Relaxed point defects in CuGa2PO6 (C2/c)

Each is one defect in a periodic cell, named by the atoms that it adds and removes. Nearby atoms may have rearranged, and its site needn't be the most stable one. Unless it was free, the lattice is the bulk crystal's, which may come from another functional.

One Cu vacancy (Cu5Ga12O36P6, charge -1), loosely relaxed in r2SCAN:
59
Lattice="1.6111 -8.5847 5.3043 1.6111 8.5847 5.3043 -10.7181 0 5.4142" pbc="T T T"
Ga -0.565 2.543 2.88
O 1.028 2.416 3.812
O -1.93 -1.738 4.026
Cu -1.907 0.087 4.094
O -1.838 1.927 4.054
O -4.772 2.393 4.246
Ga 0.928 -6.042 5.095
Ga -3.146 2.64 5.078
O -2.104 -4.43 5.279
O 1.185 -4.211 5.386
O -2.947 4.432 5.453
Ga -1.825 -2.64 5.601
O -8.409 -2.385 6.469
O -0.221 -2.422 6.454
O 0.985 -6.919 6.639
P 0.987 -3.343 6.639
O 0.987 6.689 6.636
P -7.211 -3.286 6.679
O -3.089 -1.922 6.702
Cu -3.103 -0.077 6.67
O -3.146 1.756 6.684
P -3.144 5.3 6.711
O -5.997 -2.376 6.881
O -1.948 6.203 6.922
Ga -4.399 -2.626 7.738
Ga -0.266 6.025 7.679
O -7.409 -4.155 7.937
O 0.791 -4.21 7.893
O -3.395 4.412 7.945
O -4.149 -4.414 8.1
O -8.252 4.152 8.108
O -0.125 4.208 8.077
Ga -7.21 -5.948 8.312
Ga -3.08 2.633 8.287
O -5.583 -6.193 9.142
O -1.478 2.381 9.125
O -8.516 -6.66 9.337
P -4.372 -5.29 9.346
O -4.371 -1.753 9.346
Cu -4.371 0.077 9.347
O -4.372 1.915 9.348
P -0.272 3.309 9.309
P -8.471 3.308 9.383
O -8.425 6.845 9.361
O 0.948 2.418 9.465
O -7.266 2.378 9.566
Ga -5.665 2.632 10.406
O -4.595 -4.413 10.593
O -8.619 4.205 10.617
O -5.35 4.41 10.749
Ga -4.344 -2.626 10.954
Ga -8.477 6.023 11.011
O -2.747 -2.376 11.813
O -5.655 -1.924 11.99
Cu -5.642 -0.079 12.022
O -5.601 1.754 12.009
O -8.524 -2.423 12.238
Ga -6.919 -2.643 13.091
Cu -6.836 0.086 14.599

One P vacancy (Cu6Ga12O36P5, charge -5), loosely relaxed in r2SCAN:
59
Lattice="1.6111 -8.5847 5.3043 1.6111 8.5847 5.3043 -10.7181 0 5.4142" pbc="T T T"
Cu -0.626 0.156 1.336
Ga -0.313 3.111 2.892
O -2.049 -1.752 3.839
O -1.629 2.139 3.896
Cu -1.436 0.123 3.998
O -4.757 2.12 4.207
O -2.447 -4.303 4.943
Ga -3.06 2.416 4.962
Ga 0.674 -5.473 5.086
O 0.228 -3.728 5.211
O -3.091 4.243 5.379
Ga -1.291 -2.585 5.473
O -0.599 -0.866 5.783
Cu -1.965 0.129 6.403
O 0.983 -6.495 6.641
O -8.263 -2.567 6.584
O -3.23 1.537 6.588
P -3.319 5.121 6.621
O 0.985 6.757 6.638
P -7.04 -3.466 6.772
O -2.098 6.021 6.809
O -5.804 -2.587 6.938
O -2.609 -2.317 6.87
Ga -0.377 5.928 7.619
Ga -4.065 -2.85 7.694
O -0.156 4.076 7.829
O -3.546 4.219 7.859
O -7.267 -4.344 8.013
O -4.187 -4.693 8.094
O 1.744 -3.729 8.074
Ga -3.192 2.432 8.171
Ga -7.298 -6.172 8.429
O -7.909 4.282 8.443
O -1.551 2.282 8.92
O -5.599 -6.467 9.179
O -9.509 2.409 9.181
P -0.421 3.314 9.168
P -4.373 -5.555 9.345
O -4.372 -2.022 9.347
Cu -4.369 -0.194 9.347
O -4.369 1.666 9.35
O -8.726 -6.447 9.501
O 0.767 2.412 9.507
P -8.322 3.313 9.521
O -8.308 6.831 9.551
O -7.191 2.283 9.769
Ga -5.553 2.432 10.524
O -4.56 -4.693 10.596
O -5.199 4.219 10.837
O -8.59 4.073 10.862
Ga -4.682 -2.85 11
Ga -8.371 5.925 11.075
O -2.945 -2.588 11.76
O -6.14 -2.317 11.822
O -5.518 1.536 12.106
Cu -6.785 0.13 12.293
O -8.151 -0.867 12.912
Ga -7.456 -2.585 13.221
Cu -7.309 0.122 14.7

One P vacancy (Cu6Ga12O36P5, charge -4, atomic moments summing to 1 μB), loosely relaxed in r2SCAN:
59
Lattice="1.6111 -8.5847 5.3043 1.6111 8.5847 5.3043 -10.7181 0 5.4142" pbc="T T T"
Cu -0.625 0.15 1.335
Ga -0.319 3.088 2.899
O -2.028 -1.751 3.83
O -1.621 2.069 3.917
Cu -1.356 0.058 4.05
O -4.758 2.143 4.218
O -2.436 -4.299 4.928
Ga -3.065 2.436 4.964
Ga 0.68 -5.497 5.076
O 0.242 -3.748 5.236
O -3.06 4.26 5.369
Ga -1.3 -2.635 5.459
O -0.603 -0.859 5.712
Cu -1.983 0.077 6.448
O 0.986 -6.526 6.64
O -8.251 -2.54 6.576
O -3.2 1.533 6.58
P -3.32 5.132 6.613
O 0.986 6.785 6.639
P -7.038 -3.453 6.778
O -2.108 6.048 6.814
O -5.797 -2.585 6.945
O -2.596 -2.282 6.854
Ga -0.39 5.933 7.594
Ga -4.055 -2.829 7.696
O -0.151 4.092 7.814
O -3.543 4.222 7.844
O -7.296 -4.325 8.023
O 1.731 -3.748 8.045
O -4.172 -4.668 8.097
Ga -3.195 2.439 8.163
Ga -7.292 -6.149 8.427
O -7.921 4.286 8.46
O -1.543 2.288 8.898
P -0.415 3.316 9.146
O -5.598 -6.443 9.171
O -9.523 2.416 9.211
P -4.373 -5.529 9.346
O -4.374 -1.999 9.347
Cu -4.372 -0.172 9.347
O -4.372 1.684 9.348
O -8.736 -6.517 9.473
O 0.778 2.418 9.48
P -8.33 3.315 9.546
O -8.33 6.833 9.56
O -7.201 2.288 9.794
Ga -5.551 2.439 10.531
O -4.574 -4.669 10.596
O -8.596 4.09 10.878
O -5.202 4.221 10.852
Ga -4.693 -2.83 10.998
Ga -8.358 5.93 11.1
O -2.951 -2.586 11.749
O -6.15 -2.282 11.841
O -5.548 1.533 12.114
Cu -6.766 0.078 12.247
O -8.146 -0.859 12.984
Ga -7.446 -2.635 13.236
Cu -7.388 0.057 14.647

One interstitial O atom (Cu6Ga12O37P6, charge -2), loosely relaxed in r2SCAN:
61
Lattice="1.6111 -8.5847 5.3043 1.6111 8.5847 5.3043 -10.7181 0 5.4142" pbc="T T T"
Cu -0.429 -0.087 1.444
O -0.324 1.743 1.442
Ga -0.479 2.641 3.057
O -1.893 1.857 3.95
O -1.904 -1.803 4.024
Cu -1.873 0.025 3.983
O -4.763 2.358 4.109
O 0.907 2.295 4.26
Ga -3.182 2.592 5.009
Ga 1.031 -5.975 5.141
O -2.183 -4.424 5.281
O 1.25 -4.182 5.447
O -2.785 4.34 5.396
Ga -1.848 -2.646 5.66
O -0.2 -2.389 6.416
O -8.316 -2.303 6.426
O -3.165 1.742 6.643
P -3.02 5.273 6.609
P 0.985 -3.326 6.719
P -7.149 -3.233 6.745
O -3.111 -1.917 6.742
Cu -3.138 -0.085 6.705
O 1.143 6.653 6.722
O -1.743 6.118 6.778
O -5.968 -2.338 7.089
O -6.532 5.216 7.675
Ga -0.188 5.903 7.718
O 0.515 -4.278 7.856
O -3.195 4.419 7.889
O -4.11 -4.425 7.956
O -7.521 -4.119 7.955
Ga -4.336 -2.583 7.953
Ga -7.228 -5.92 8.246
Ga -3.073 2.626 8.249
O 0.148 4.135 8.165
O -8.95 4.071 8.281
O -5.566 -6.198 8.981
O -1.417 2.371 9.052
P -4.353 -5.283 9.222
O -4.364 1.941 9.337
O -8.483 6.841 9.324
O -8.487 -6.65 9.357
P -0.225 3.267 9.384
Cu -4.318 0.061 9.469
O -7.307 2.493 9.458
P -8.623 3.281 9.533
O -4.177 -1.772 9.554
O 0.944 2.345 9.736
Ga -5.69 2.765 10.302
O -4.557 -4.403 10.427
O -8.556 4.18 10.793
O -5.2 4.468 10.833
Ga -8.34 6.014 10.925
Ga -4.467 -2.678 11.326
O -6.134 -1.689 11.462
O -2.569 -2.388 11.681
Cu -5.959 0.068 11.71
O -5.779 1.88 11.914
O -8.547 -2.485 12.482
Ga -6.646 -2.729 12.996
Cu -6.875 0.079 14.622

One interstitial Cu atom (Cu7Ga12O36P6, charge +1), loosely relaxed in r2SCAN:
61
Lattice="1.6111 -8.5847 5.3043 1.6111 8.5847 5.3043 -10.7181 0 5.4142" pbc="T T T"
Cu -0.532 -0.042 1.447
Ga -0.622 2.688 2.874
O -2.044 1.972 3.773
Cu -1.986 0.132 3.912
O 0.852 2.505 3.966
O -2.024 -1.689 4.088
O -4.938 2.345 4.457
Ga 0.875 -6.012 4.957
Ga -3.204 2.594 5.029
O 1.211 -4.214 5.199
O -2.851 4.383 5.333
O -2.049 -4.306 5.434
Ga -1.746 -2.509 5.708
O -8.302 -2.301 6.216
O 0.002 -2.279 6.253
P -7.191 -3.325 6.424
P 1.124 -3.3 6.431
P -3.084 5.307 6.531
O 1.155 -6.806 6.59
O -5.873 -2.606 6.639
O -2.942 1.791 6.662
Cu -3.011 -0.037 6.814
O -1.829 6.096 6.843
O -2.969 -1.883 6.924
O 1.11 6.701 6.876
O -7.53 -4.28 7.562
O 0.883 -4.109 7.719
Ga -4.398 -2.656 7.764
O -3.566 4.477 7.759
Ga -0.277 5.967 7.818
Ga -7.239 -5.986 8.235
Ga -3.146 2.711 8.233
O -0.031 4.195 8.237
O -4.141 -4.412 8.253
O -8.205 4.111 8.35
Cu -5.839 5.456 8.705
O -4.544 1.916 9.12
Cu -4.524 0.071 9.197
O -5.747 -6.058 9.29
O -1.68 2.635 9.33
O -4.684 -1.753 9.363
O -8.759 6.821 9.415
P -4.463 -5.258 9.498
P -0.35 3.371 9.498
P -8.581 3.282 9.607
O 0.751 2.328 9.705
O -7.465 2.273 9.877
Ga -5.719 2.484 10.379
O -5.478 4.412 10.383
O -4.645 -4.347 10.731
O -8.735 4.219 10.817
Ga -4.291 -2.564 10.955
Ga -8.474 6.024 11.055
O -2.569 -2.259 11.505
O -8.26 -2.53 11.959
O -5.386 1.635 11.98
Cu -5.332 -0.205 12.318
O -5.207 -2.115 12.555
Ga -6.919 -2.718 13.174
O -7.054 1.902 14.441
Cu -7.048 0.061 14.557

One interstitial Ga atom (Cu6Ga13O36P6, charge +1), loosely relaxed in r2SCAN:
61
Lattice="1.6111 -8.5847 5.3043 1.6111 8.5847 5.3043 -10.7181 0 5.4142" pbc="T T T"
Cu -0.714 -0.105 1.25
Ga -0.601 2.593 2.92
O 1.059 2.306 3.647
O -1.806 -1.74 3.98
Cu -1.835 0.089 4.044
O -1.823 1.932 4.092
O -4.723 2.374 4.184
Ga 0.948 -5.969 5.022
Ga -3.16 2.615 5.113
O -2.017 -4.422 5.196
O 1.266 -4.191 5.405
O -3.016 4.418 5.515
Ga -1.804 -2.635 5.581
O -0.204 -2.42 6.449
O 0.864 6.634 6.483
O 0.851 -6.861 6.618
P 1.011 -3.314 6.644
O -8.511 -2.483 6.612
O -3.125 -1.945 6.636
P -7.26 -3.347 6.748
Cu -3.139 -0.102 6.667
O -3.184 1.727 6.712
P -3.209 5.25 6.789
O -6.061 -2.408 6.875
O -2.054 6.216 6.997
Ga -4.429 -2.657 7.683
Ga -0.354 5.983 7.68
O 0.833 -4.185 7.902
O -4.142 -4.443 8.04
O -7.38 -4.222 8.004
O -0.128 4.184 7.979
O -3.415 4.358 8.024
O -8.204 4.117 8.086
Ga -7.19 -6.019 8.324
Ga -3.063 2.565 8.335
Ga -5.645 7.466 8.554
O -5.505 -6.333 8.996
O -1.418 2.352 9.103
P -0.231 3.301 9.236
P -4.352 -5.359 9.255
O -4.42 -1.812 9.325
O 1.026 2.444 9.349
P -8.473 3.222 9.319
Cu -4.369 0.018 9.381
O -4.319 1.853 9.449
O -8.247 6.768 9.385
O -8.402 -6.722 9.482
O -7.262 2.323 9.546
Ga -5.677 2.585 10.412
O -4.675 -4.515 10.516
O -8.744 4.106 10.556
O -5.474 4.377 10.784
Ga -4.372 -2.751 10.88
Ga -8.47 5.87 10.998
O -2.871 -2.46 11.931
Cu -5.635 -0.123 11.988
O -5.73 1.695 12.02
O -5.536 -1.976 12.102
O -8.507 -2.374 12.261
Ga -6.93 -2.7 13.094
Cu -6.756 0.021 14.764

One interstitial P atom (Cu6Ga12O36P7, charge +3), loosely relaxed in r2SCAN:
61
Lattice="1.6111 -8.5847 5.3043 1.6111 8.5847 5.3043 -10.7181 0 5.4142" pbc="T T T"
Cu -0.641 -0.065 1.199
Ga -0.611 2.617 2.911
O 1.008 2.296 3.728
O -1.832 -1.685 3.974
Cu -1.911 0.141 4.007
O -1.938 1.989 3.975
O -4.842 2.35 4.375
Ga 0.956 -5.933 4.994
Ga -3.198 2.661 5.111
O -2.008 -4.388 5.186
O 1.307 -4.153 5.329
O -3.182 4.479 5.497
Ga -1.845 -2.607 5.572
O -0.213 -2.429 6.421
O -8.41 -2.356 6.499
O 0.903 6.681 6.453
O 0.97 -6.834 6.593
P 1.013 -3.288 6.56
P -7.226 -3.331 6.704
O -3.092 -1.923 6.728
Cu -3.086 -0.081 6.689
O -3.071 1.743 6.69
P -3.174 5.298 6.804
O -4.432 6.211 6.76
O -6 -2.466 6.911
O -1.974 6.222 6.878
Ga -0.342 6.01 7.678
O 1.017 -4.144 7.845
Ga -4.393 -2.656 7.772
O -7.525 -4.217 7.926
O -0.045 4.228 7.98
O -3.278 4.4 8.038
O -8.112 3.991 8.128
O -4.146 -4.419 8.213
Ga -7.204 -5.982 8.306
Ga -3.016 2.592 8.31
P -6.672 7.271 8.56
O -5.611 -6.263 9.138
O -1.386 2.382 9.08
P -0.207 3.332 9.229
O -8.133 6.707 9.281
O -8.468 -6.754 9.383
P -4.426 -5.343 9.411
O -4.458 -1.79 9.44
Cu -4.384 0.032 9.424
O -4.33 1.86 9.363
O 1.034 2.456 9.365
P -8.492 3.15 9.403
O -7.31 2.258 9.718
Ga -5.631 2.609 10.384
O -8.8 4.147 10.545
O -4.765 -4.464 10.664
O -5.485 4.403 10.73
Ga -4.162 -2.78 10.928
Ga -8.42 5.803 11.148
Cu -5.546 -0.101 11.915
O -5.579 1.704 11.999
O -8.492 -2.298 12.142
O -5.495 -1.993 12.341
Ga -7.101 -2.985 12.992
Cu -6.848 0.009 14.792

One interstitial P atom (Cu6Ga12O36P7, charge +2, atomic moments summing to 0.8 μB), loosely relaxed in r2SCAN:
61
Lattice="1.6111 -8.5847 5.3043 1.6111 8.5847 5.3043 -10.7181 0 5.4142" pbc="T T T"
Cu -0.638 -0.087 1.213
Ga -0.608 2.596 2.906
O 1.005 2.272 3.731
O -1.82 -1.704 3.977
Cu -1.904 0.127 3.996
O -1.941 1.977 3.961
O -4.841 2.364 4.37
Ga 0.937 -5.964 4.993
Ga -3.187 2.648 5.104
O -2.01 -4.391 5.207
O 1.249 -4.171 5.32
O -3.112 4.465 5.469
Ga -1.841 -2.602 5.582
O -0.215 -2.435 6.448
O -8.421 -2.361 6.482
O 0.915 6.657 6.464
O 0.957 -6.849 6.593
P 1.007 -3.309 6.563
P -7.228 -3.315 6.7
O -3.097 -1.927 6.726
Cu -3.085 -0.083 6.691
O -3.059 1.746 6.687
O -4.395 6.222 6.683
P -3.152 5.299 6.762
O -6.006 -2.44 6.908
O -1.948 6.218 6.863
Ga -0.324 5.998 7.679
O 1.004 -4.166 7.843
Ga -4.401 -2.631 7.779
O -7.517 -4.185 7.935
O -0.068 4.209 7.999
O -3.286 4.41 8.002
O -8.16 3.987 8.118
O -4.143 -4.4 8.21
Ga -7.211 -5.955 8.31
Ga -3.039 2.602 8.3
P -6.562 7.21 8.627
O -5.613 -6.23 9.144
O -1.426 2.392 9.114
O -4.352 1.881 9.348
P -0.231 3.324 9.252
O -8.164 6.686 9.285
O -8.474 -6.727 9.378
P -4.421 -5.319 9.413
O -4.478 -1.779 9.437
Cu -4.388 0.047 9.415
O 0.996 2.428 9.385
P -8.506 3.151 9.396
O -7.312 2.272 9.708
Ga -5.64 2.607 10.395
O -8.821 4.133 10.549
O -4.743 -4.446 10.667
O -5.461 4.404 10.74
Ga -4.223 -2.731 10.956
Ga -8.425 5.823 11.078
O -5.592 1.735 12.011
O -8.489 -2.339 12.124
Cu -5.515 -0.087 12.059
O -5.485 -2.035 12.335
Ga -7.07 -2.943 13.003
Cu -6.766 0.023 14.724

O in place of one Cu atom (Cu5Ga12O37P6, charge -1), loosely relaxed in r2SCAN:
60
Lattice="1.6111 -8.5847 5.3043 1.6111 8.5847 5.3043 -10.7181 0 5.4142" pbc="T T T"
O 0.09 -2.563 2.261
Ga -0.628 2.598 2.781
O -1.999 1.925 3.82
O 0.859 2.542 3.885
O -2.09 -1.735 4.015
Cu -2.028 0.092 3.967
O -4.91 2.356 4.449
Ga 0.874 -6.008 5.019
Ga -3.167 2.597 5.031
O 1.184 -4.175 5.234
O -2.897 4.398 5.304
O -2.107 -4.363 5.395
Ga -1.789 -2.56 5.622
O -8.234 -2.259 6.22
O -0.096 -2.287 6.274
P -7.129 -3.262 6.509
P 1.038 -3.299 6.489
O 1.119 -6.882 6.554
P -3.055 5.287 6.552
O 0.92 7.048 6.623
O -5.844 -2.463 6.726
Cu -3.001 -0.05 6.745
O -2.95 1.779 6.668
O -2.967 -1.89 6.848
O -1.792 6.106 6.754
O 0.742 -4.157 7.73
Ga -0.226 5.927 7.748
O -7.448 -4.096 7.766
Ga -4.346 -2.635 7.77
O -3.383 4.43 7.791
O -4.077 -4.398 8.234
O -0.338 4.109 8.167
O -8.275 4.195 8.228
Ga -7.26 -5.868 8.253
Ga -3.124 2.668 8.263
O -4.567 1.932 9.12
O -8.644 -6.606 9.166
O -5.698 -6.055 9.218
Cu -4.487 0.097 9.239
O -4.498 -1.729 9.358
O -1.695 2.445 9.404
O -8.566 6.901 9.422
P -4.432 -5.244 9.472
P -0.416 3.299 9.463
P -8.604 3.375 9.494
O 0.779 2.361 9.605
O -7.456 2.392 9.759
Ga -5.733 2.618 10.344
O -5.325 4.398 10.594
O -4.654 -4.34 10.699
O -8.787 4.31 10.695
Ga -4.308 -2.552 10.992
Ga -8.418 6.086 11.099
O -2.598 -2.315 11.626
O -5.508 1.794 11.973
O -8.406 -2.474 12.109
Cu -5.569 -0.035 12.094
O -5.521 -1.88 12.167
Ga -6.898 -2.601 13.146
Cu -6.927 0.138 14.544

O in place of one Cu atom (Cu5Ga12O37P6, charge -3), loosely relaxed in r2SCAN:
60
Lattice="1.6111 -8.5847 5.3043 1.6111 8.5847 5.3043 -10.7181 0 5.4142" pbc="T T T"
O 0.125 -3.064 2.424
Ga -0.638 2.674 2.818
O 0.969 2.515 3.748
O -1.996 -1.644 3.863
Cu -1.982 0.162 3.967
O -1.917 2.011 3.978
O -4.817 2.418 4.453
Ga 0.913 -5.871 5.03
Ga -3.11 2.699 5.156
O -2.035 -4.318 5.277
Ga -1.755 -2.501 5.428
O 1.414 -4.112 5.459
O -2.951 4.486 5.506
O 0.333 6.634 5.807
O -0.134 -2.29 6.27
O -8.294 -2.326 6.384
O 0.877 -6.785 6.571
P -7.15 -3.258 6.604
P 1.021 -3.219 6.647
O -2.969 -1.887 6.696
Cu -2.967 -0.043 6.706
O -2.927 1.789 6.748
O -5.854 -2.427 6.755
P -3.224 5.321 6.794
O -2.089 6.206 7.161
Ga -0.065 5.984 7.486
Ga -4.296 -2.639 7.69
O -7.288 -4.115 7.89
O 0.617 -4.094 7.85
O -3.652 4.335 7.921
O -0.667 4.124 8.048
O -8.323 4.236 8.035
O -3.967 -4.405 8.146
Ga -7.24 -5.911 8.252
Ga -3.016 2.67 8.368
O -5.54 -6.189 8.979
O -4.392 -1.769 9.312
Cu -4.387 0.06 9.313
O -4.398 1.892 9.312
O -7.28 2.376 9.348
O 0.953 2.601 9.341
P -8.478 3.362 9.302
P -0.376 3.361 9.325
O -8.489 -6.606 9.368
P -4.377 -5.273 9.353
O -1.548 2.34 9.45
O -8.202 6.889 9.55
Ga -5.737 2.645 10.31
O -4.791 -4.381 10.535
O -8.459 4.196 10.557
O -5.31 4.383 10.699
Ga -4.444 -2.613 10.952
Ga -8.644 5.981 11.367
O -2.856 -2.389 11.819
O -5.756 1.794 11.943
O -5.745 -1.875 11.976
Cu -5.741 -0.036 11.989
O -8.545 -2.292 12.44
Ga -6.908 -2.503 13.286
Cu -6.763 0.112 14.732

O in place of one Cu atom (Cu5Ga12O37P6, charge -2, atomic moments summing to 0.9 μB), loosely relaxed in r2SCAN:
60
Lattice="1.6111 -8.5847 5.3043 1.6111 8.5847 5.3043 -10.7181 0 5.4142" pbc="T T T"
O 0.104 -2.808 2.299
Ga -0.644 2.656 2.833
O 0.959 2.524 3.763
O -2.021 -1.663 3.928
Cu -1.988 0.153 4.005
O -1.921 1.996 3.988
O -4.836 2.39 4.465
Ga 0.928 -5.912 5.046
Ga -3.132 2.676 5.148
O -2.033 -4.343 5.296
O 1.364 -4.125 5.422
Ga -1.783 -2.528 5.499
O -2.947 4.464 5.509
O 0.448 6.713 5.989
O -8.263 -2.315 6.305
O -0.143 -2.292 6.282
O 0.889 -6.813 6.589
P -7.134 -3.273 6.569
P 1.01 -3.235 6.627
O -2.973 -1.887 6.748
Cu -2.978 -0.044 6.737
O -2.936 1.786 6.744
O -5.848 -2.452 6.763
P -3.222 5.309 6.782
O -2.069 6.212 7.1
Ga -0.187 6.013 7.582
Ga -4.304 -2.651 7.72
O -7.379 -4.111 7.849
O 0.633 -4.112 7.838
O -3.585 4.351 7.948
O -8.296 4.22 8.053
O -0.552 4.178 8.058
Ga -7.236 -5.901 8.244
O -3.948 -4.411 8.165
Ga -3.033 2.646 8.367
O -5.547 -6.187 8.965
O -4.424 -1.783 9.33
Cu -4.401 0.041 9.319
O -4.399 1.87 9.312
O 0.975 2.608 9.341
P -8.491 3.362 9.324
P -0.349 3.368 9.327
O -8.479 -6.601 9.36
P -4.381 -5.285 9.361
O -7.305 2.381 9.42
O -1.517 2.356 9.38
O -8.289 6.894 9.488
Ga -5.724 2.625 10.314
O -4.803 -4.394 10.545
O -8.534 4.223 10.571
O -5.291 4.369 10.671
Ga -4.438 -2.631 10.959
Ga -8.525 6.03 11.207
O -2.846 -2.397 11.821
O -5.751 1.792 11.948
O -5.727 -1.872 11.98
Cu -5.732 -0.036 11.987
O -8.545 -2.311 12.396
Ga -6.911 -2.539 13.217
Cu -6.779 0.129 14.688

O in place of one Ga atom (Cu6Ga11O37P6, charge -1), loosely relaxed in r2SCAN:
60
Lattice="1.6111 -8.5847 5.3043 1.6111 8.5847 5.3043 -10.7181 0 5.4142" pbc="T T T"
Cu -0.732 -0.117 1.316
O 0.838 2.297 3.812
Cu -1.458 0.213 3.864
O -0.462 2.97 3.874
O -1.834 -1.61 3.994
O -4.591 2.409 4.173
O -1.36 1.953 4.529
Ga -3.018 2.656 5.125
Ga 0.841 -6.05 5.216
O -2.126 -4.267 5.274
O 1.053 -4.211 5.388
O -2.776 4.437 5.453
Ga -1.724 -2.496 5.605
O -0.073 -2.219 6.347
P 1.235 -3.049 6.379
O -8.441 -2.538 6.41
P -7.226 -3.441 6.61
O 0.689 -6.954 6.725
O -5.984 -2.548 6.707
O -3.047 -1.887 6.737
O -3.185 1.774 6.722
P -3.171 5.316 6.662
O 0.987 6.62 6.656
Cu -3.135 -0.052 6.758
O -2.02 6.258 6.998
Ga -4.415 -2.664 7.674
Ga -0.347 6.025 7.73
O 1.581 -3.477 7.805
O -7.361 -4.272 7.898
O -3.519 4.422 7.872
O -4.058 -4.431 8.056
O -0.216 4.222 8.073
O -8.237 4.104 8.233
Ga -3.203 2.663 8.339
Ga -7.183 -6.057 8.383
O -5.443 -6.272 9.041
P -4.257 -5.333 9.284
O -4.577 -1.84 9.311
Cu -4.512 -0.01 9.282
O -4.54 1.837 9.286
O -1.621 2.521 9.256
O -8.639 6.806 9.299
P -0.349 3.384 9.361
O -8.499 -6.662 9.485
O 0.851 2.473 9.51
P -8.605 3.282 9.451
O -7.53 2.234 9.731
O -4.521 -4.496 10.549
Ga -5.823 2.421 10.451
O -8.89 4.147 10.675
O -5.466 4.214 10.695
Ga -8.505 5.956 10.911
Ga -4.457 -2.686 10.954
O -8.242 -2.201 11.412
O -2.752 -2.392 11.61
O -5.693 1.602 12.083
O -5.619 -2.094 12.208
Cu -5.685 -0.245 12.15
Ga -7.238 -2.728 12.998
Cu -6.962 0.063 14.701

O in place of one Ga atom (Cu6Ga11O37P6, charge -2, atomic moments summing to 0.9 μB), loosely relaxed in r2SCAN:
60
Lattice="1.6111 -8.5847 5.3043 1.6111 8.5847 5.3043 -10.7181 0 5.4142" pbc="T T T"
Cu -0.85 -0.195 1.246
O 0.094 2.957 3.536
O -2.002 -1.768 3.926
Cu -1.856 0.058 4.159
O -4.832 2.347 4.279
O -1.689 1.765 4.595
O -2.066 -4.405 5.135
Ga -3.192 2.476 5.167
Ga 0.792 -6.076 5.264
O 1.078 -4.258 5.484
Ga -1.791 -2.619 5.531
O -3.138 4.313 5.518
O -0.137 -2.233 6.228
P 1.191 -3.009 6.358
O -8.412 -2.418 6.368
O 0.35 -7.067 6.644
O -4.493 6.087 6.642
O 1.002 6.546 6.614
P -7.23 -3.312 6.735
O -3.059 -1.976 6.705
Cu -3.206 -0.117 6.729
P -3.246 5.212 6.746
O -3.542 1.693 6.843
O -2.051 6.166 6.807
O -6.038 -2.394 7.017
Ga -0.406 5.977 7.611
O 1.556 -3.255 7.825
Ga -4.373 -2.631 7.787
O -0.211 4.176 7.912
O -7.568 -4.154 7.981
O -8.138 4.26 8.039
O -3.318 4.379 8.046
O -4.11 -4.42 8.114
Ga -7.343 -5.943 8.429
Ga -3.091 2.57 8.37
O -5.615 -6.205 9.027
O -9.406 2.259 8.988
O -1.408 2.317 9.061
P -0.242 3.308 9.178
P -8.255 3.351 9.241
P -4.404 -5.319 9.335
O 1.049 2.528 9.26
O -8.631 6.844 9.283
O -4.371 -1.803 9.425
O -7.031 2.452 9.374
Cu -4.297 0.023 9.511
O -8.479 -6.655 9.635
O -4.181 1.856 9.663
Ga -5.603 2.573 10.525
O -8.527 4.113 10.54
O -4.728 -4.454 10.571
O -5.258 4.352 10.857
Ga -8.464 5.948 10.863
Ga -4.482 -2.684 11.048
O -8.309 -2.171 11.318
O -5.702 -1.928 12.142
Cu -5.767 -0.096 12.123
O -5.891 1.743 12.124
Ga -7.284 -2.605 12.944
Cu -6.967 0.086 14.775

O in place of one P atom (Cu6Ga12O37P5, charge -1), loosely relaxed in r2SCAN:
60
Lattice="1.6111 -8.5847 5.3043 1.6111 8.5847 5.3043 -10.7181 0 5.4142" pbc="T T T"
Cu -0.604 0.115 1.332
Ga -0.325 2.968 2.914
Cu -1.586 0.131 3.922
O -1.682 2.021 3.916
O -1.748 -1.714 3.971
O -4.786 2.229 4.319
O -2.425 -4.338 5.001
Ga -3.079 2.514 4.993
Ga 0.695 -5.61 5.067
O 0.254 -3.855 5.28
O -2.951 4.315 5.429
Ga -1.3 -2.832 5.47
O -0.114 -1.22 6.175
O -8.258 -2.502 6.35
O 1.019 -6.596 6.634
Cu -2.778 -0.315 6.649
O -3.068 1.517 6.562
O 1.003 6.789 6.641
P -7.076 -3.427 6.671
O -2.675 -2.164 6.746
O 0.903 -1.973 6.736
P -3.27 5.158 6.685
O -5.834 -2.559 6.893
O -2.074 6.07 6.995
O 2.033 -1.265 7.078
Ga -4.144 -2.791 7.678
Ga -0.326 5.963 7.677
O -7.411 -4.259 7.931
O -0.087 4.137 7.913
O -3.572 4.207 7.86
O -4.054 -4.585 8.12
O 1.726 -3.865 8.061
Ga -3.184 2.438 8.161
Ga -7.28 -6.059 8.376
O -7.935 4.226 8.39
O -1.538 2.304 8.902
O -5.592 -6.335 9.094
O -9.523 2.352 9.213
P -0.401 3.289 9.181
O -4.385 -1.968 9.34
Cu -4.381 -0.154 9.329
O -4.383 1.681 9.322
O -8.692 -6.552 9.437
P -4.375 -5.442 9.355
O -8.62 6.876 9.403
O 0.771 2.365 9.512
P -8.348 3.279 9.525
O -7.215 2.291 9.812
Ga -5.556 2.427 10.516
O -4.68 -4.577 10.588
O -8.646 4.14 10.788
O -5.166 4.197 10.808
Ga -4.6 -2.779 11.013
Ga -8.404 5.966 10.997
O -2.894 -2.548 11.768
O -6.068 -2.167 11.959
Cu -5.943 -0.319 12.052
O -5.644 1.515 12.122
Ga -7.457 -2.848 13.226
Cu -7.167 0.139 14.742
